Relaxed surfaces of Ba3B2N4 (P212121)

Miller indices refer to the conventional cell with roughly a = 4.2 Å, b = 11.1 Å, c = 14.8 Å. A slab's termination, or an adsorbate's site, needn't be the most stable one. Unless it was free, the lattice is the bulk crystal's, which may come from another functional.

A (011) slab (16 B, 24 Ba and 32 N atoms), relaxed in r2SCAN:
72
Lattice="4.2604 0 0 0 18.4738 0 0 0 33.5572" pbc="T T F"
N 2.613 13.768 8.08
Ba 0.914 15.815 8.109
Ba 0.583 11.799 8.571
N 3.161 9.633 8.898
B 3.212 14.088 9.234
Ba 1 7.809 9.542
N 1.67 17.703 9.537
B 2.558 10.208 9.947
B 1.916 0.372 10.214
N 4 14.407 10.268
N 2.312 5.218 10.489
Ba 0.191 3.237 10.844
N 1.805 10.77 10.906
B 3.063 6.197 10.994
N 2.267 1.337 11.077
Ba 3.781 17.056 11.348
N 3.634 7.262 11.598
Ba 1.802 13.43 12.035
Ba 3.823 9.832 12.77
N 1.611 16.055 13.055
Ba 1.437 6.254 13.297
N 0.216 3.418 13.587
N 3.999 12.501 13.749
B 1.069 17.044 13.777
Ba 2.48 1.434 13.906
B 3.796 4.276 14.353
N 1.719 8.758 14.46
N 0.404 17.977 14.47
B 0.444 12.967 14.781
Ba 3.212 15.393 15.141
N 3.293 5.199 15.195
B 1.116 9.179 15.577
N 0.986 13.518 15.883
Ba 2.772 11.424 16.389
N 2.768 1.751 16.794
Ba 1.101 3.951 16.77
Ba 3.232 7.389 16.787
N 0.638 9.589 16.763
Ba 0.642 18.39 17.168
N 3.116 16.296 17.675
B 3.247 2.161 17.98
N 1.162 6.141 18.362
Ba 1.082 14.42 18.416
B 2.574 16.847 18.776
N 3.85 2.582 19.097
N 2.534 11.837 19.087
B 1.666 7.064 19.204
Ba 0.35 9.906 19.651
B 3.199 12.77 19.78
N 1.869 17.313 19.808
N 2.346 7.922 19.97
Ba 3.568 5.086 20.261
N 3.741 13.759 20.502
Ba 1.693 1.508 20.787
Ba 3.932 16.384 21.522
N 1.504 4.078 21.959
Ba 1.651 12.758 22.209
N 0.137 10.003 22.48
B 0.933 5.143 22.564
N 3.935 0.57 22.651
Ba 2.321 8.103 22.714
N 0.182 6.122 23.068
B 4.047 10.968 23.344
N 1.869 15.406 23.289
B 0.428 1.132 23.61
Ba 3.13 3.531 24.015
N 3.8 12.11 24.02
B 1.082 15.726 24.323
N 1.031 1.707 24.659
Ba 2.714 18.015 24.986
Ba 3.044 13.999 25.448
N 0.483 16.045 25.477

A (011) slab (16 B, 24 Ba and 32 N atoms), relaxed in r2SCAN with the first 32 atoms held:
72
Lattice="4.2604 0 0 0 18.4738 0 0 0 32.6026" pbc="T T F"
Ba 0.634 11.71 12.247
N 3.043 9.635 12.775
B 3.264 13.977 13.029
N 1.218 18.003 13.426
Ba 0.964 7.81 13.537
B 2.536 10.184 13.898
N 3.872 14.442 14.126
N 2.519 5.249 14.185
B 1.725 0.451 14.269
Ba 0.419 3.296 14.74
B 3.127 6.17 14.941
N 1.842 10.659 14.935
N 2.419 1.311 15.018
Ba 3.626 16.909 15.266
N 3.63 7.154 15.701
Ba 1.712 13.357 15.843
Ba 3.842 9.832 16.76
N 1.499 16.035 16.902
Ba 1.496 6.279 17.336
N 0.289 3.403 17.585
N 3.972 12.53 17.668
B 0.997 17.019 17.662
Ba 2.549 1.419 17.862
B 3.855 4.263 18.334
N 0.389 17.939 18.418
N 1.742 8.746 18.477
B 0.406 13.005 18.704
Ba 3.094 15.379 19.065
N 3.348 5.186 19.177
B 1.134 9.212 19.574
N 0.913 13.553 19.827
Ba 2.764 11.478 20.356
Ba 1.396 18.459 7.481
Ba 3.52 3.897 7.743
N 3.549 17.178 7.94
N 1.367 2.465 8.569
N 0.802 12.75 8.75
N 3.9 5.889 8.987
Ba 2.947 14.017 9.054
B 0.788 11.498 9.223
B 3.397 17.068 9.271
B 1.172 2.549 9.912
N 0.764 10.326 9.867
B 0.419 6.325 9.975
Ba 2.881 8.807 10.086
N 3.169 16.93 10.574
N 0.953 6.721 11.134
N 1.01 2.654 11.237
Ba 2.761 4.846 11.496
Ba 3.288 0.787 11.812
N 2.792 13.602 11.836
Ba 1.045 15.778 11.892
Ba 3.175 7.411 20.711
Ba 1.157 3.928 20.791
N 0.662 9.586 20.766
Ba 0.63 18.343 21.106
N 3.14 2.061 21.365
N 3.084 16.467 21.469
N 1.039 6.259 22.028
Ba 0.751 14.382 22.516
B 2.549 16.864 22.628
B 3.302 2.165 22.691
N 2.894 12.863 22.736
B 1.267 6.121 23.332
B 2.918 11.691 23.38
Ba 0.817 9.171 23.549
N 1.77 17.299 23.616
N 2.932 10.439 23.853
N 3.498 2.25 24.034
N 1.418 6.01 24.662
Ba 1.39 0.817 24.859
Ba 3.526 4.73 25.122

A (102) slab (24 B, 36 Ba and 48 N atoms), relaxed in r2SCAN with the first 46 atoms held:
108
Lattice="11.0632 0 0 0 17.0731 0 0 0 27.9155" pbc="T T F"
N 8.261 7.783 11.832
N 6.643 11.842 11.827
Ba 3.818 13.531 11.788
B 11.06 3.691 11.915
Ba 7.246 4.894 11.963
Ba 1.714 10.084 12.261
B 5.528 11.287 12.309
Ba 9.349 1.447 12.436
N 1.111 3.137 12.396
N 2.729 7.195 12.391
N 4.301 10.832 12.632
N 6.763 2.143 12.896
N 10.689 16.146 12.909
B 1.572 7.138 13.06
Ba 5.12 8.193 13.249
B 9.491 15.606 13.178
Ba 3.454 4.473 13.316
Ba 2.078 0.487 13.479
B 5.535 2.092 13.452
N 8.334 15.057 13.564
N 0.374 7.176 13.662
N 9.952 10.898 13.742
Ba 0.412 13.625 13.92
Ba 5.943 16.3 13.996
N 4.42 1.954 14.173
N 5.906 5.676 14.254
Ba 7.609 12.364 14.436
N 2.803 14.868 14.352
B 0.003 10.76 14.464
Ba 8.986 8.379 14.599
Ba 10.652 4.659 14.666
B 3.959 14.319 14.737
B 7.104 5.714 14.856
N 1.231 10.709 15.019
N 5.157 13.779 15.007
N 9.832 2.02 15.284
N 8.261 5.656 15.524
N 6.643 9.715 15.519
Ba 3.818 11.405 15.48
B 11.06 1.565 15.607
Ba 7.246 2.768 15.655
Ba 1.714 7.958 15.953
B 5.528 9.16 16.001
N 1.111 1.01 16.088
N 2.729 5.069 16.083
Ba 9.349 16.394 16.128
Ba 7.331 6.504 8.11
N 9.713 5.898 8.236
B 11.007 5.54 8.394
Ba 9.304 3.357 8.929
N 1.078 5.036 8.882
N 6.725 4.193 9.213
N 2.739 9.204 9.33
N 10.685 1.066 9.532
B 1.412 9.274 9.568
B 9.458 0.544 9.669
Ba 4.927 10.179 9.682
B 5.486 4.181 9.755
Ba 3.143 6.554 9.752
Ba 1.975 2.581 9.858
N 8.239 0.141 10.04
N 6.174 7.938 10.137
N 0.2 9.323 10.128
Ba 0.564 15.726 10.299
Ba 5.919 1.321 10.374
N 4.381 4.082 10.499
N 9.976 13.25 10.564
N 2.862 0.022 10.772
Ba 10.575 6.852 10.898
B 0.159 12.955 10.934
Ba 7.712 14.599 10.86
B 7.24 7.9 10.972
B 3.989 16.415 11.005
Ba 9.155 10.669 11.081
N 5.176 15.827 11.25
N 1.408 12.867 11.425
N 9.809 4.118 11.652
N 4.277 8.734 16.264
N 6.939 17.058 16.491
N 10.708 14.098 16.666
Ba 3.623 2.182 16.834
B 1.709 4.952 16.944
B 9.521 13.51 16.911
Ba 5.043 6 17.017
B 5.691 16.97 16.982
N 8.394 12.83 17.144
Ba 2.181 15.326 17.056
N 9.913 8.77 17.417
N 4.444 16.675 17.351
Ba 0.388 11.531 17.542
Ba 6.095 14.199 17.617
N 5.732 3.529 17.788
N 0.643 4.914 17.778
N 2.707 12.711 17.875
Ba 7.507 10.271 18.058
Ba 10.458 2.673 18.234
Ba 8.675 6.298 18.164
B 11.017 8.67 18.16
B 3.927 12.308 18.246
B 6.944 3.577 18.347
N 5.154 11.786 18.384
N 8.271 3.647 18.585
N 1.194 8.659 18.702
N 6.61 7.816 19.033
Ba 3.773 9.495 18.987
B 5.475 7.312 19.521
N 4.182 6.954 19.68
Ba 1.8 6.348 19.805

A (101) slab (24 B, 36 Ba and 48 N atoms), relaxed in r2SCAN:
108
Lattice="11.0632 0 0 0 15.396 0 0 0 27.5151" pbc="T T F"
Ba 7.209 7.616 7.924
Ba 0.843 1.407 7.971
N 9.635 7.15 8.222
B 10.926 6.886 8.511
N 2.611 10.547 8.532
Ba 4.782 11.665 8.498
B 4.357 2.364 8.62
N 3.019 2.468 8.586
B 1.29 10.599 8.779
N 10.044 14.532 8.808
N 5.607 1.987 8.929
Ba 7.777 0.529 8.969
N 0.96 6.528 9.184
B 0.239 14.399 9.219
N 6.183 9.649 9.288
N 0.106 10.736 9.384
Ba 9.28 4.978 9.689
Ba 3.045 8.146 9.659
N 1.5 14.566 9.664
N 6.744 5.882 9.831
Ba 9.061 12.283 9.945
N 10.732 2.615 9.976
Ba 3.89 0.102 10.143
N 6.666 13.857 10.195
B 5.485 5.957 10.31
B 7.028 9.695 10.337
Ba 2.1 4.303 10.414
B 9.613 2.285 10.633
Ba 10.298 8.63 10.704
B 5.621 13.264 10.782
N 4.35 5.981 11.012
Ba 1.784 12.059 11.083
N 4.451 12.753 11.196
N 8.497 1.988 11.31
Ba 5.971 3.217 11.336
N 7.809 9.751 11.428
Ba 0.35 0.442 11.93
N 9.786 6.047 12.193
N 2.733 9.314 12.163
N 2.789 1.682 12.294
Ba 7.241 6.977 12.383
B 11.039 5.664 12.519
N 9.913 13.179 12.45
B 1.483 9.339 12.647
Ba 5.201 10.454 12.617
B 4.02 1.394 12.723
Ba 7.552 14.756 12.901
N 5.254 0.96 13.012
N 1.106 5.208 13.064
N 0.263 9.469 13.187
B 11.05 13.197 13.153
Ba 9.264 3.647 13.589
Ba 3.392 6.85 13.587
N 1.214 13.288 13.7
N 6.745 4.5 13.815
Ba 8.924 10.938 13.928
Ba 3.732 14.142 13.926
N 5.794 8.32 14.328
B 5.519 4.592 14.362
N 10.785 1.433 14.503
N 6.638 12.581 14.451
Ba 2.021 3.033 14.614
B 9.552 0.998 14.793
Ba 10.732 7.335 14.898
B 7.015 8.449 14.868
B 5.508 12.124 14.996
N 4.381 4.609 15.065
Ba 1.709 10.812 15.133
N 8.321 0.711 15.221
N 4.255 11.741 15.322
N 8.265 8.475 15.352
Ba 5.882 1.95 15.586
N 2.278 8.038 16.087
N 2.966 0.405 16.205
Ba 0.439 14.571 16.179
N 9.983 5.035 16.319
Ba 7.315 5.73 16.432
N 9.881 11.808 16.503
B 0.09 4.524 16.733
Ba 4.766 9.159 16.811
B 4.081 0.108 16.882
Ba 7.632 13.486 17.101
B 1.496 8.094 17.178
B 11.017 11.832 17.205
N 1.134 3.931 17.32
Ba 9.421 2.29 17.372
N 5.201 15.174 17.539
Ba 3.53 5.506 17.57
N 1.212 11.907 17.684
Ba 3.748 12.81 17.827
N 7.031 3.223 17.851
Ba 8.577 9.643 17.856
N 5.637 7.053 18.131
N 0.651 8.14 18.227
B 5.771 3.39 18.296
N 6.492 11.261 18.331
Ba 2.245 1.863 18.546
N 0.076 0.406 18.586
N 4.513 3.257 18.707
B 6.821 7.19 18.736
B 9.889 0.028 18.895
N 8.551 15.321 18.929
Ba 10.314 6.124 19.017
N 8.143 7.242 18.983
B 5.394 10.903 19.004
N 4.103 10.639 19.293
Ba 6.375 0.985 19.544
Ba 1.678 10.173 19.591

A (001) slab (16 B, 24 Ba and 32 N atoms), relaxed in r2SCAN with the first 34 atoms held:
72
Lattice="8.5209 0 0 0 11.0632 0 0 0 30.5948" pbc="T T F"
Ba 3.626 10.652 12.107
Ba 7.887 10.652 12.107
N 2.761 5.906 12.783
N 7.021 5.906 12.783
B 3.264 7.104 13.116
B 7.524 7.104 13.116
N 0.389 2.729 13.17
N 4.649 2.729 13.17
N 3.872 8.261 13.4
N 8.132 8.261 13.4
B 0.997 1.572 13.454
B 5.257 1.572 13.454
N 1.499 0.374 13.787
N 5.76 0.374 13.787
Ba 0.634 5.12 14.463
Ba 4.895 5.12 14.463
Ba 1.712 8.986 15.297
Ba 5.972 8.986 15.297
Ba 3.094 1.714 15.608
Ba 7.355 1.714 15.608
N 3.043 4.301 16.441
N 7.303 4.301 16.441
B 2.536 5.528 16.674
B 6.796 5.528 16.674
N 1.842 6.643 16.915
N 6.102 6.643 16.915
N 3.972 9.952 17.053
N 8.232 9.952 17.053
B 0.406 0.003 17.293
B 4.666 0.003 17.293
N 0.913 1.231 17.526
N 5.173 1.231 17.526
Ba 0.964 3.818 18.359
Ba 5.225 3.818 18.359
Ba 7.613 9.064 8.248
Ba 3.419 9.16 8.233
Ba 0.228 2.249 8.425
N 3.348 6.891 8.993
N 7.562 6.799 9.064
B 8.034 5.551 9.199
B 3.861 5.676 9.316
N 0.143 4.432 9.587
N 6.86 1.011 9.681
N 1.199 9.575 9.7
B 6.041 11.029 9.713
N 5.439 9.813 9.79
B 1.541 10.879 9.824
N 4.507 4.695 9.937
N 1.962 1.06 9.988
Ba 1.234 7.044 10.831
Ba 5.456 7.18 10.939
Ba 2.606 3.462 11.324
Ba 6.638 3.53 11.276
Ba 3.978 7.763 18.436
Ba 8.166 7.746 18.763
Ba 7.332 0.276 19.554
Ba 2.894 0.432 19.6
N 2.994 3.206 20.037
N 5.887 8.775 20.193
N 1.174 9.531 20.278
N 7.119 2.932 20.408
B 7.377 4.236 20.618
N 7.648 5.55 20.716
B 1.961 8.553 20.721
B 5.389 9.841 20.839
N 2.754 7.483 21.014
B 3.46 3.856 21.102
N 5.073 11.055 21.316
Ba 5.302 6.814 21.827
Ba 1.454 5.69 22.081
N 3.944 4.489 22.188
Ba 5.511 2.255 22.334
